Relaxed surfaces of AlIn4As5 (I-4)

Miller indices refer to the conventional cell with roughly a = 9.5 Å, c = 6.0 Å. A slab's termination, or an adsorbate's site, needn't be the most stable one. Unless it was free, the lattice is the bulk crystal's, which may come from another functional.

A (120) slab (5 Al, 25 As and 20 In atoms), relaxed in r2SCAN:
50
Lattice="6.0197 0 0 0 21.2617 0 0 0 23.0485" pbc="T T F"
As 4.631 4.282 6.972
As 4.523 8.666 7.047
As 4.478 12.627 7.023
As 4.588 21.25 6.969
As 4.716 16.972 7.147
In 3.326 2.145 7.704
In 3.332 6.432 7.697
In 3.325 19.098 7.743
Al 3.33 10.637 7.792
In 3.319 14.853 7.751
In 5.853 4.219 9.343
In 5.881 8.555 9.328
As 1.474 10.649 9.342
In 5.884 12.749 9.278
Al 5.878 17.004 9.321
In 5.858 21.258 9.314
As 1.355 6.383 9.396
As 1.285 14.981 9.389
As 1.283 19.032 9.38
As 1.435 2.109 9.508
As 4.521 17.028 11.418
As 4.323 0.11 11.509
Al 2.869 2.126 11.524
As 4.323 4.143 11.54
As 4.453 12.757 11.524
In 2.915 14.91 11.486
In 2.883 19.133 11.496
In 2.883 6.381 11.553
As 4.521 8.486 11.63
In 2.915 10.604 11.563
As 1.435 2.143 13.54
In 5.853 0.033 13.705
In 5.858 4.256 13.735
As 1.283 6.482 13.668
Al 5.878 8.51 13.728
As 1.285 10.533 13.66
As 1.474 14.865 13.706
In 5.881 16.959 13.72
As 1.355 19.131 13.652
In 5.884 12.765 13.77
In 3.326 2.107 15.344
In 3.325 6.416 15.306
In 3.319 10.661 15.297
Al 3.33 14.877 15.256
In 3.332 19.082 15.351
As 4.716 8.542 15.902
As 4.478 12.887 16.026
As 4.523 16.848 16.001
As 4.588 4.264 16.08
As 4.631 21.232 16.076

A (312) slab (5 Al, 25 As and 20 In atoms), relaxed in r2SCAN with the first 10 atoms held:
50
Lattice="7.3665 0 0 2.4473 17.3659 0 0 0 23.0837" pbc="T T F"
As 2.402 4.274 11.424
As 4.913 0.865 11.536
In 4.93 3.498 11.522
In 2.437 6.913 11.548
In 7.336 10.424 11.514
As 4.888 11.422 11.545
Al 4.907 13.889 11.536
As 2.581 14.713 11.514
In 2.477 17.356 11.559
As 7.308 7.782 11.659
As 4.742 0.727 6.968
As 4.933 11.118 7.028
As 2.333 14.648 6.993
As 7.181 7.871 7.061
As 2.216 4.183 7.169
In 2.053 6.725 7.741
In 4.618 13.613 7.737
In 9.501 17.152 7.717
In 4.57 3.208 7.75
Al 7.034 10.176 7.795
In 3.695 0.028 9.316
Al 1.258 3.495 9.337
In 3.747 10.453 9.318
As 8.58 11.253 9.317
In 8.628 13.909 9.323
As 1.242 1.015 9.427
As 6.286 4.318 9.383
In 6.196 6.968 9.365
As 3.706 7.824 9.424
As 6.119 14.751 9.551
As 6.098 14.72 13.535
As 6.158 4.495 13.649
As 3.833 7.787 13.648
In 1.25 3.507 13.722
Al 6.174 6.972 13.735
As 8.612 11.31 13.665
In 8.627 13.954 13.719
As 1.213 0.858 13.768
In 3.733 10.442 13.762
In 6.168 17.352 13.753
In 4.627 3.222 15.342
In 2.144 6.679 15.308
In 6.977 10.166 15.342
Al 9.473 17.132 15.269
In 4.522 13.69 15.353
As 7.148 7.625 15.906
As 4.924 0.709 16.013
As 2.263 14.833 16.023
As 2.319 4.195 16.065
As 4.717 11.202 16.126

A (130) slab (4 Al, 20 As and 16 In atoms), relaxed in r2SCAN with the first 15 atoms held:
40
Lattice="6.0197 0 0 3.0099 15.0343 0 0 0 26.0038" pbc="T T F"
In 6.018 4.214 11.088
As 1.599 6.288 11.452
In 6.021 8.383 11.658
As 7.525 10.524 11.954
In 6.021 12.665 12.251
As 7.619 14.76 12.457
In 3.008 1.8 12.82
As 4.421 4.008 13.184
Al 3.01 6.014 13.458
As 4.421 8.019 13.732
In 3.008 10.227 14.095
As 4.609 12.301 14.459
In 3.011 14.397 14.664
As 1.505 1.503 14.961
In 6.021 3.644 15.258
As 6.68 6.265 7.431
As 7.466 10.719 7.49
Al 6.204 8.653 8.07
As 4.914 0.104 8.152
In 6.401 12.959 8.462
As 4.847 4.843 8.759
In 3.609 2.268 8.854
In 2.785 6.49 9.142
As 4.342 8.639 9.552
In 2.899 10.806 9.734
As 4.392 12.978 10.14
Al 3.02 15.032 10.374
As 1.516 2.051 10.588
As 1.572 5.773 15.453
In 5.979 7.838 15.922
As 7.451 10.036 16.185
Al 6.113 12.082 16.524
As 7.565 14.089 16.819
In 3.013 1.231 17.137
In 3.47 5.494 17.261
As 4.704 3.237 17.618
In 3.498 9.842 17.802
In 3.97 14.274 18.076
As 4.724 7.559 18.249
As 4.92 11.852 18.653
